Relaxed structures: P-4m2 CdZnTe2(100) [zincblende (110)] on Imma Zn2SnO4(100) [spinel (110)]

2 cells of CdZnTe2(100) on 1 of Zn2SnO4(100), with [001] along [010]; the film is strained by −2.3% and −2.3% in the plane and +2.1% along its normal. The learned potential PET-MAD placed the film on the substrate, for up to three pairs of terminations. DFT then relaxed up to 6 Å on each side of the interface, with the rest of the substrate held and the rest of the film rigid, and the same atoms of each slab alone.

The interface (10 Cd, 64 O, 16 Sn, 20 Te and 42 Zn atoms), relaxed in r2SCAN+rVV10:
152
Lattice="6.236 0 0 0 8.6596 0 0 0 60.48" pbc="T T F"
O 4.678 8.449 7.055
O 1.559 8.485 7.098
Zn 4.679 6.546 7.259
Sn 0.044 0.073 8.333
Sn 3.076 0.074 8.331
O 3.232 6.504 8.477
O 6.124 6.5 8.478
O 0.079 2.069 8.565
O 3.04 2.07 8.564
Zn 1.561 5.753 8.846
Zn 4.679 2.835 8.924
O 4.678 8.624 9.809
Zn 1.561 2.143 9.918
O 1.56 8.603 9.852
O 1.56 4.321 10.136
O 4.676 4.372 10.136
Zn 4.676 6.604 10.081
Zn 4.676 1.171 11.448
O 0.1 2.283 11.51
O 3.015 2.283 11.511
Sn 3.12 4.318 11.529
Sn 6.234 4.318 11.528
O 3.209 6.367 11.512
O 6.143 6.367 11.511
Zn 1.559 7.493 11.483
O 1.559 4.324 12.911
O 4.677 4.335 12.911
Zn 1.559 2.165 13.008
Zn 4.677 6.495 13.008
O 1.559 0.006 13.105
O 4.677 8.654 13.105
Sn 0 0 14.504
Sn 3.118 0 14.504
O 0.106 2.038 14.504
O 3.013 2.038 14.504
Zn 4.677 3.108 14.504
Zn 1.559 5.552 14.504
O 3.224 6.622 14.504
O 6.13 6.622 14.504
O 1.559 0.006 15.903
O 4.677 8.654 15.903
Zn 1.559 2.165 16
Zn 4.677 6.495 16
O 1.559 4.324 16.097
O 4.677 4.335 16.097
Zn 4.677 1.222 17.496
O 0.106 2.292 17.496
O 3.013 2.292 17.496
Sn 0 4.33 17.496
Sn 3.118 4.33 17.496
O 3.224 6.368 17.496
O 6.13 6.368 17.496
Zn 1.559 7.438 17.496
O 1.559 4.324 18.895
O 4.677 4.335 18.895
Zn 1.559 2.165 18.992
Zn 4.677 6.495 18.992
O 1.559 0.006 19.089
O 4.677 8.654 19.089
Sn 0 0 20.488
Sn 3.118 0 20.488
O 0.106 2.038 20.488
O 3.013 2.038 20.488
Zn 4.677 3.108 20.488
Zn 1.559 5.552 20.488
O 3.224 6.622 20.488
O 6.13 6.622 20.488
O 1.559 0.006 21.887
O 4.677 8.654 21.887
Zn 1.559 2.165 21.984
Zn 4.677 6.495 21.984
O 1.559 4.324 22.081
O 4.677 4.335 22.081
Zn 4.677 1.222 23.481
O 0.106 2.292 23.481
O 3.013 2.292 23.481
Sn 0 4.33 23.481
Sn 3.118 4.33 23.481
O 3.224 6.368 23.481
O 6.13 6.368 23.481
Zn 1.559 7.438 23.481
O 1.559 4.324 24.88
O 4.677 4.335 24.88
Zn 1.559 2.165 24.977
Zn 4.677 6.495 24.977
O 1.559 0.006 25.073
O 4.677 8.654 25.073
O 0.092 2.031 26.485
O 3.024 2.032 26.461
Zn 4.676 3.143 26.475
Zn 1.558 5.514 26.502
O 3.221 6.623 26.466
O 6.13 6.622 26.483
Sn 0.001 8.651 26.452
Sn 3.117 8.652 26.457
O 1.556 0.029 27.852
O 4.68 0.011 27.855
Zn 1.548 2.236 27.932
O 4.701 4.228 28.149
O 1.53 4.291 28.086
Zn 4.695 6.513 28.069
Zn 4.684 1.481 29.123
Zn 1.553 7.17 29.087
O 2.987 2.242 29.44
O 3.199 6.35 29.359
O 6.149 6.372 29.435
Sn 3.116 4.357 29.524
O 0.131 2.215 29.573
Sn 6.217 4.375 29.608
O 1.563 4.174 30.839
Zn 1.581 2.133 30.894
O 4.643 4.21 30.903
Te 2.556 6.576 32.632
Zn 4.083 4.443 32.746
Te 2.811 2.041 33.088
Zn 3.889 8.418 33.677
Cd 1.239 6.358 35.046
Te 5.505 4.377 35.057
Cd 0.995 2.237 35.215
Te 5.726 8.562 35.422
Te 2.715 2.166 37.445
Zn 4.236 4.316 37.421
Te 2.703 6.441 37.442
Zn 4.145 8.623 37.525
Cd 1.091 2.138 39.722
Te 5.582 4.303 39.721
Cd 1.091 6.468 39.722
Te 5.582 8.633 39.721
Te 2.722 2.141 41.983
Zn 4.196 4.306 41.983
Te 2.722 6.471 41.983
Zn 4.196 8.636 41.983
Cd 1.091 2.138 44.245
Te 5.582 4.303 44.245
Cd 1.091 6.468 44.245
Te 5.582 8.633 44.245
Te 2.722 2.141 46.506
Zn 4.196 4.306 46.507
Te 2.722 6.471 46.506
Zn 4.196 8.636 46.507
Cd 1.091 2.138 48.769
Te 5.582 4.303 48.768
Cd 1.091 6.468 48.769
Te 5.582 8.633 48.768
Te 2.757 2.148 51.002
Te 2.757 6.478 51.002
Zn 4.256 4.313 51.087
Zn 4.256 8.643 51.087
Cd 0.621 2.15 52.717
Cd 0.621 6.479 52.717
Te 5.36 4.313 53.452
Te 5.36 8.643 53.452

The strained slab of P-4m2 CdZnTe2(100) [zincblende (110)] alone (10 Cd, 20 Te and 10 Zn atoms), relaxed in r2SCAN+rVV10:
40
Lattice="6.236 0 0 0 8.6596 0 0 0 34.56" pbc="T T F"
Te 2.618 2.146 6.881
Te 2.618 6.475 6.881
Zn 3.75 4.31 7.737
Zn 3.75 8.64 7.737
Cd 1.134 2.141 9.256
Cd 1.134 6.471 9.256
Te 5.605 4.306 9.531
Te 5.605 8.636 9.531
Te 2.673 2.134 11.645
Te 2.673 6.464 11.645
Zn 4.155 4.298 11.742
Zn 4.155 8.627 11.742
Cd 1.082 2.127 13.948
Te 5.573 4.293 13.948
Cd 1.082 6.457 13.948
Te 5.573 8.622 13.948
Te 2.713 2.131 16.21
Zn 4.187 4.295 16.21
Te 2.713 6.46 16.21
Zn 4.187 8.625 16.21
Cd 1.082 2.127 18.472
Te 5.573 4.293 18.472
Cd 1.082 6.457 18.472
Te 5.573 8.622 18.472
Te 2.713 2.131 20.733
Zn 4.187 4.295 20.734
Te 2.713 6.46 20.733
Zn 4.187 8.625 20.734
Cd 1.082 2.127 22.996
Te 5.573 4.293 22.995
Cd 1.082 6.457 22.996
Te 5.573 8.622 22.995
Te 2.748 2.138 25.229
Te 2.748 6.467 25.229
Zn 4.247 4.302 25.314
Zn 4.247 8.632 25.314
Cd 0.612 2.139 26.944
Cd 0.612 6.469 26.944
Te 5.351 4.303 27.679
Te 5.351 8.632 27.679

The interface (10 Cd, 64 O, 16 Sn, 20 Te and 42 Zn atoms), relaxed in r2SCAN+rVV10:
152
Lattice="6.236 0 0 0 8.6596 0 0 0 60.48" pbc="T T F"
O 4.678 8.449 6.933
O 1.559 8.485 6.976
Zn 4.679 6.546 7.138
Sn 0.044 0.073 8.212
Sn 3.076 0.074 8.209
O 0.079 2.069 8.443
O 3.04 2.07 8.443
O 3.232 6.504 8.356
O 6.124 6.5 8.356
Zn 1.561 5.753 8.725
Zn 4.679 2.835 8.803
O 1.56 8.603 9.731
O 4.678 8.624 9.687
Zn 1.561 2.143 9.797
O 1.56 4.321 10.015
O 4.676 4.372 10.015
Zn 4.676 6.604 9.96
Zn 4.676 1.171 11.327
O 0.1 2.283 11.389
O 3.015 2.283 11.39
Sn 3.12 4.318 11.408
Sn 6.234 4.318 11.406
O 3.209 6.367 11.391
O 6.143 6.367 11.39
Zn 1.559 7.493 11.361
O 1.559 4.324 12.789
O 4.677 4.335 12.789
Zn 1.559 2.165 12.886
Zn 4.677 6.495 12.886
O 1.559 0.006 12.983
O 4.677 8.654 12.983
Sn 0 0 14.383
Sn 3.118 0 14.383
O 0.106 2.038 14.383
O 3.013 2.038 14.383
Zn 4.677 3.108 14.383
Zn 1.559 5.552 14.383
O 3.224 6.622 14.383
O 6.13 6.622 14.383
O 1.559 0.006 15.782
O 4.677 8.654 15.782
Zn 1.559 2.165 15.879
Zn 4.677 6.495 15.879
O 1.559 4.324 15.976
O 4.677 4.335 15.976
Zn 4.677 1.222 17.375
O 0.106 2.292 17.375
O 3.013 2.292 17.375
Sn 0 4.33 17.375
Sn 3.118 4.33 17.375
O 3.224 6.368 17.375
O 6.13 6.368 17.375
Zn 1.559 7.438 17.375
O 1.559 4.324 18.774
O 4.677 4.335 18.774
Zn 1.559 2.165 18.871
Zn 4.677 6.495 18.871
O 1.559 0.006 18.968
O 4.677 8.654 18.968
Sn 0 0 20.367
Sn 3.118 0 20.367
O 0.106 2.038 20.367
O 3.013 2.038 20.367
Zn 4.677 3.108 20.367
Zn 1.559 5.552 20.367
O 3.224 6.622 20.367
O 6.13 6.622 20.367
O 1.559 0.006 21.766
O 4.677 8.654 21.766
Zn 1.559 2.165 21.863
Zn 4.677 6.495 21.863
O 1.559 4.324 21.96
O 4.677 4.335 21.96
Zn 4.677 1.222 23.359
O 0.106 2.292 23.359
O 3.013 2.292 23.359
Sn 0 4.33 23.359
Sn 3.118 4.33 23.359
O 3.224 6.368 23.359
O 6.13 6.368 23.359
Zn 1.559 7.438 23.359
O 1.559 4.324 24.758
O 4.677 4.335 24.758
Zn 1.559 2.165 24.855
Zn 4.677 6.495 24.855
O 1.559 0.006 24.952
O 4.677 8.654 24.952
O 3.022 2.032 26.346
Sn 0.001 8.652 26.331
Sn 3.118 8.654 26.334
O 0.095 2.032 26.364
Zn 4.676 3.14 26.35
Zn 1.557 5.514 26.378
O 3.222 6.624 26.354
O 6.13 6.623 26.36
O 1.558 0.03 27.728
O 4.679 0.015 27.735
Zn 1.554 2.225 27.826
O 4.692 4.236 28.009
O 1.543 4.288 27.961
Zn 4.684 6.521 27.957
Zn 1.556 7.165 28.949
Zn 4.684 1.487 29.008
O 3.197 6.36 29.271
O 6.152 6.372 29.301
O 0.141 2.208 29.444
O 2.984 2.231 29.356
Sn 3.123 4.361 29.411
Sn 6.221 4.373 29.459
O 1.558 4.18 30.709
O 4.662 4.197 30.741
Zn 1.573 2.16 30.805
Cd 4.142 4.418 32.833
Te 2.236 6.426 32.762
Te 2.615 2.02 33.114
Cd 3.941 8.304 33.583
Te 5.829 4.286 35.085
Zn 1.058 2.142 35.23
Zn 1.256 6.336 35.162
Te 5.986 8.531 35.328
Cd 4.301 4.231 37.422
Te 2.494 2.104 37.468
Te 2.522 6.371 37.483
Cd 4.212 8.575 37.494
Zn 1.119 2.074 39.728
Te 5.881 4.238 39.727
Zn 1.119 6.403 39.728
Te 5.881 8.568 39.727
Te 2.506 2.071 41.989
Cd 4.25 4.235 41.989
Te 2.506 6.4 41.989
Cd 4.25 8.565 41.989
Zn 1.119 2.074 44.251
Te 5.881 4.238 44.25
Zn 1.119 6.403 44.251
Te 5.881 8.568 44.25
Te 2.506 2.071 46.512
Cd 4.25 4.235 46.513
Te 2.506 6.4 46.512
Cd 4.25 8.565 46.513
Zn 1.119 2.074 48.775
Te 5.881 4.238 48.774
Zn 1.119 6.403 48.775
Te 5.881 8.568 48.774
Te 2.586 2.081 50.952
Te 2.586 6.411 50.952
Cd 4.365 4.246 51.168
Cd 4.365 8.576 51.168
Zn 0.721 2.085 52.735
Zn 0.721 6.415 52.735
Te 5.812 4.251 53.57
Te 5.812 8.581 53.57

The strained slab of P-4m2 CdZnTe2(100) [zincblende (110)] alone (10 Cd, 20 Te and 10 Zn atoms), relaxed in r2SCAN+rVV10:
40
Lattice="6.236 0 0 0 8.6596 0 0 0 34.56" pbc="T T F"
Te 2.254 2.084 6.883
Te 2.254 6.413 6.883
Cd 3.744 4.25 7.635
Cd 3.744 8.58 7.635
Zn 1.134 2.082 9.241
Zn 1.134 6.412 9.24
Te 5.872 4.247 9.357
Te 5.872 8.577 9.356
Te 2.476 2.075 11.554
Cd 4.223 4.239 11.614
Te 2.475 6.405 11.554
Cd 4.225 8.568 11.613
Zn 1.12 2.07 13.835
Te 5.882 4.234 13.834
Zn 1.12 6.399 13.835
Te 5.882 8.564 13.834
Te 2.507 2.067 16.096
Cd 4.251 4.231 16.097
Te 2.507 6.396 16.096
Cd 4.251 8.561 16.097
Zn 1.12 2.07 18.359
Te 5.882 4.234 18.358
Zn 1.12 6.399 18.359
Te 5.882 8.564 18.358
Te 2.507 2.067 20.62
Cd 4.251 4.231 20.62
Te 2.507 6.396 20.62
Cd 4.251 8.561 20.62
Zn 1.12 2.07 22.882
Te 5.882 4.234 22.882
Zn 1.12 6.399 22.882
Te 5.882 8.564 22.882
Te 2.587 2.077 25.06
Te 2.587 6.407 25.06
Cd 4.366 4.242 25.276
Cd 4.366 8.572 25.276
Zn 0.722 2.081 26.842
Zn 0.722 6.411 26.842
Te 5.814 4.247 27.677
Te 5.814 8.576 27.677

The interface (10 Cd, 64 O, 16 Sn, 20 Te and 42 Zn atoms), relaxed in r2SCAN+rVV10:
152
Lattice="6.236 0 0 0 8.6596 0 0 0 60.48" pbc="T T F"
O 6.038 6.796 7.002
O 0.669 1.798 7.196
Sn 0.138 8.655 7.635
Zn 0.736 5.498 7.791
O 4.754 8.602 8.794
Zn 1.648 1.905 8.878
O 1.516 4.312 8.919
O 1.656 8.512 8.898
O 4.718 4.628 8.987
Zn 4.628 6.718 9.087
O 3.034 2.311 10.23
Zn 4.685 1.179 10.296
O 0.119 2.265 10.349
Sn 3.134 4.346 10.282
Sn 6.201 4.283 10.401
O 6.176 6.345 10.432
O 3.19 6.373 10.432
Zn 1.556 7.447 10.459
O 1.583 4.298 11.732
O 4.642 4.304 11.774
Zn 1.571 2.182 11.863
Zn 4.68 6.451 11.91
O 1.563 0.047 11.997
O 4.673 8.648 11.966
Sn 0 0 13.364
Sn 3.118 0 13.364
O 0.106 2.038 13.364
O 3.013 2.038 13.364
Zn 4.677 3.108 13.364
Zn 1.559 5.552 13.364
O 3.224 6.622 13.364
O 6.13 6.622 13.364
O 1.559 0.006 14.763
O 4.677 8.654 14.763
Zn 1.559 2.165 14.86
Zn 4.677 6.495 14.86
O 1.559 4.324 14.957
O 4.677 4.335 14.957
Zn 4.677 1.222 16.356
O 0.106 2.292 16.356
O 3.013 2.292 16.356
Sn 0 4.33 16.356
Sn 3.118 4.33 16.356
O 3.224 6.368 16.356
O 6.13 6.368 16.356
Zn 1.559 7.438 16.356
O 1.559 4.324 17.755
O 4.677 4.335 17.755
O 1.559 0.006 17.949
Zn 1.559 2.165 17.852
Zn 4.677 6.495 17.852
O 4.677 8.654 17.949
Sn 0 0 19.348
Sn 3.118 0 19.348
O 0.106 2.038 19.348
O 3.013 2.038 19.348
Zn 4.677 3.108 19.348
Zn 1.559 5.552 19.348
O 3.224 6.622 19.348
O 6.13 6.622 19.348
O 1.559 0.006 20.747
O 4.677 8.654 20.747
Zn 1.559 2.165 20.845
Zn 4.677 6.495 20.845
O 1.559 4.324 20.941
O 4.677 4.335 20.941
Zn 4.677 1.222 22.341
O 0.106 2.292 22.341
O 3.013 2.292 22.341
Sn 0 4.33 22.341
Sn 3.118 4.33 22.341
O 3.224 6.368 22.341
O 6.13 6.368 22.341
Zn 1.559 7.438 22.341
O 1.559 4.324 23.74
O 4.677 4.335 23.74
Zn 1.559 2.165 23.837
Zn 4.677 6.495 23.837
O 1.559 0.006 23.934
O 4.677 8.654 23.934
Sn 0 0 25.333
Sn 3.118 0 25.333
O 0.106 2.038 25.333
O 3.013 2.038 25.333
Zn 4.677 3.108 25.333
Zn 1.559 5.552 25.333
O 3.224 6.622 25.333
O 6.13 6.622 25.333
O 1.555 0.022 26.73
O 4.678 8.606 26.7
Zn 1.565 2.222 26.771
Zn 4.673 6.474 26.827
O 1.556 4.349 26.927
O 4.689 4.378 26.963
Zn 4.687 1.185 28.244
O 3.081 2.303 28.246
O 0.049 2.305 28.264
Sn 0.019 4.349 28.362
Sn 3.103 4.337 28.359
O 3.202 6.371 28.373
O 6.17 6.38 28.444
Zn 1.564 7.523 28.413
Zn 1.527 2.024 29.565
O 1.559 4.047 29.694
O 4.668 4.422 29.771
Zn 4.665 6.657 29.775
O 4.83 8.656 29.763
O 1.798 0.18 29.868
Sn 3.382 0.158 31.06
Zn 4.708 3.367 31.383
O 3.514 6.914 31.569
O 3.358 2.043 31.724
Te 0.473 4.232 32.829
Zn 2.07 6.506 32.83
Te 0.427 8.615 32.769
Zn 1.95 2.083 33.215
Cd 5.183 4.249 35.205
Te 3.368 6.37 35.18
Cd 5.233 8.479 35.162
Te 3.477 2.031 35.331
Zn 2.02 2.038 37.521
Te 0.558 4.218 37.484
Zn 2.055 6.376 37.483
Te 0.55 8.525 37.484
Te 3.42 2.039 39.755
Cd 5.165 4.204 39.755
Te 3.42 6.369 39.755
Cd 5.165 8.534 39.755
Zn 2.034 2.042 42.018
Te 0.56 4.207 42.017
Zn 2.034 6.372 42.018
Te 0.56 8.537 42.017
Te 3.42 2.039 44.279
Cd 5.165 4.204 44.279
Te 3.42 6.369 44.279
Cd 5.165 8.534 44.279
Zn 2.034 2.042 46.541
Te 0.56 4.207 46.54
Zn 2.034 6.372 46.541
Te 0.56 8.537 46.54
Te 3.42 2.039 48.802
Cd 5.165 4.204 48.803
Te 3.42 6.369 48.802
Cd 5.165 8.534 48.803
Te 0.594 4.214 51.036
Te 0.594 8.544 51.036
Zn 2.094 2.049 51.121
Zn 2.094 6.379 51.121
Cd 4.695 4.216 52.751
Cd 4.695 8.546 52.751
Te 3.197 2.05 53.486
Te 3.197 6.379 53.486
